Relaxed surfaces of BiSrAlTiO6 (R3)

Miller indices refer to the conventional cell with roughly a = 5.5 Å, c = 13.4 Å. A slab's termination, or an adsorbate's site, needn't be the most stable one. Unless it was free, the lattice is the bulk crystal's, which may come from another functional.

A (01-12) slab (3 Al, 3 Bi, 18 O, 3 Sr and 3 Ti atoms), relaxed in r2SCAN with the first 10 atoms held:
30
Lattice="5.4487 0 0 0 5.453 0 0 0 25.2523" pbc="T T F"
O 0.271 2.406 11.554
O 2.541 5.039 11.602
Sr 0 5.197 11.624
Bi 2.724 2.701 11.787
O 3.934 1.163 13.314
O 4.115 3.832 13.31
Ti 0 2.415 13.511
Al 2.724 5.191 13.546
O 1.517 3.649 13.569
O 1.244 0.892 13.698
O 5.287 2.203 7.714
O 3.058 5.213 7.68
Sr 2.704 2.56 7.835
Bi 5.214 0.057 7.891
O 1.183 3.948 9.42
O 1.531 1.213 9.542
O 4.36 0.843 9.706
Al 0.005 2.472 9.671
Ti 2.635 5.175 9.663
O 3.934 3.566 9.793
O 5.299 2.444 15.426
O 2.87 5.127 15.445
Sr 2.745 2.436 15.471
Bi 0.191 5.322 15.868
O 1.355 1.146 17.22
Al 0.009 2.501 17.226
O 1.286 3.882 17.276
Ti 2.894 5.12 17.27
O 4.193 1.046 17.398
O 4.088 3.752 17.487

A (02-21) slab (5 Al, 5 Bi, 30 O, 5 Sr and 5 Ti atoms), relaxed in r2SCAN with the first 18 atoms held:
50
Lattice="5.4487 0 0 -2.7244 9.0459 0 0 0 26.8151" pbc="T T F"
O 1.517 0.75 11.317
O -0.183 5.282 11.268
Ti 2.724 8.655 11.79
O 1.209 7.439 12.145
O 2.996 2.88 12.347
Bi 0 3.246 12.432
O -1.481 7.357 12.608
Al 0 6.248 12.962
O 1.391 4.918 13.327
Sr 2.724 0.501 13.544
O 5.265 0.349 13.591
O -1.207 4.863 13.64
Ti 2.724 3.722 14.113
O 1.209 2.505 14.468
O 0.271 6.993 14.67
Bi 2.724 7.359 14.755
O 3.968 2.424 14.931
Al 0 1.315 15.285
O 0.184 3.56 7.843
O 1.692 8.228 8.002
Bi 2.345 3.587 8.136
O -1.293 5.944 8.508
Al 2.655 6.928 8.626
Sr -0.108 1.331 8.825
O 2.483 1.311 8.887
O 1.579 5.564 8.956
Ti -0.19 4.698 9.32
O 3.851 3.436 9.84
Bi 0.146 8.342 9.775
O 3.068 7.751 10.127
O 1.295 3.263 10.184
Al 2.665 2.11 10.7
O 4.115 0.826 10.907
Sr 2.697 5.428 11.327
O 1.545 0.196 15.702
Sr 0.002 4.623 15.815
O 2.552 4.609 15.775
O 1.63 9.003 16.022
Ti 0.069 7.698 16.673
Bi 2.608 1.783 16.916
O 0.329 2.103 16.985
O -1.503 6.7 16.951
O 1.366 6.574 17.321
Al 2.725 5.24 17.452
O -1.279 4.268 17.998
O -0.093 8.932 18.088
O 1.621 4.102 18.363
Sr 2.703 8.813 18.356
Ti 0.065 3.179 18.577
O -0.16 1.818 19.627

A (11-23) slab (5 Al, 5 Bi, 30 O, 5 Sr and 5 Ti atoms), relaxed in r2SCAN with the first 18 atoms held:
50
Lattice="5.453 0 0 2.7223 9.0364 0 0 0 26.9127" pbc="T T F"
Al 2.452 4.19 11.704
O 6.363 5.272 12.24
O 5.03 1.077 12.348
Bi 2.693 0.832 12.438
O 3.606 5.464 12.473
Ti 5.129 6.669 12.835
O 6.546 7.961 13.222
O 2.397 3.15 13.273
O 3.877 8.123 13.303
Sr 5.188 3.365 13.452
Al 5.183 0.081 14.028
O 3.64 1.163 14.565
O 5.03 6.005 14.672
O 0.883 1.356 14.797
Bi 2.693 5.76 14.762
Ti 2.407 2.56 15.159
O 3.824 3.852 15.546
O 7.85 8.078 15.597
O 2.356 4.748 7.317
Bi 0.189 0.235 7.736
O 2.257 0.491 7.788
Ti 2.506 6.086 8.382
O 4.017 7.125 8.431
O 5.146 2.223 8.616
Sr 2.58 2.724 8.651
O 6.733 7.455 8.673
Al 5.238 8.35 9.249
O 0.836 0.25 9.912
O 2.401 5.233 10.05
O 3.555 0.596 10.228
Bi 5.351 4.944 10.229
Ti 5.159 1.699 10.462
O 1.15 3.048 10.846
O 5.13 7.209 10.924
O 3.963 3.303 10.97
Sr 2.44 7.522 11.178
O 6.626 4.032 15.729
Sr 5.134 8.309 15.686
Al 5.162 5.047 16.465
O 2.554 1.83 16.94
O 3.575 6.067 16.89
O 6.409 6.332 17.177
Ti 2.359 7.579 17.351
Bi 5.4 1.92 17.48
O 3.909 8.54 17.877
O 5.05 3.962 17.974
Sr 2.386 4.16 18.081
O 6.698 8.99 18.235
Al 2.376 0.699 18.365
O 1.392 1.922 19.165

A (11-20) slab (4 Al, 4 Bi, 24 O, 4 Sr and 4 Ti atoms), relaxed in r2SCAN with the first 16 atoms held:
40
Lattice="5.453 0 0 0.0085 7.7087 0 0 0 26.1505" pbc="T T F"
O 5.03 3.642 11.575
Ti 5.129 1.697 11.758
Bi 2.693 3.828 11.758
Al 5.183 5.586 11.758
Sr 2.466 7.519 11.758
O 5.128 7.449 12.029
O 3.606 1.884 13.002
O 1.155 5.354 12.967
O 3.824 5.35 13.149
O 0.91 1.755 13.275
O 2.308 7.496 14.299
Al 2.452 1.732 14.482
Sr 5.188 3.664 14.482
Ti 2.407 5.551 14.482
Bi 5.424 7.682 14.482
O 2.397 3.594 14.754
O 0.921 1.746 7.985
O 4.064 5.578 7.965
Bi 0.05 -0.001 8.898
O 2.309 7.499 8.904
Sr 5.258 3.672 8.993
Ti 2.723 5.604 9.063
Al 2.309 1.751 9.167
O 2.486 3.617 9.175
O 3.932 1.537 10.076
O 0.864 5.707 10.222
O 1.149 1.55 10.566
O 3.642 5.625 10.655
O 3.92 1.548 15.57
O 0.842 5.712 15.597
O 1.15 1.437 15.902
O 3.586 5.535 16.221
O 5.355 3.589 17.068
Al 5.261 5.633 17.083
Ti 4.831 1.654 17.15
Bi 2.157 3.81 17.236
Sr 2.351 7.474 17.374
O 5.065 7.459 17.395
O 3.459 1.845 18.228
O 1.231 5.472 18.213
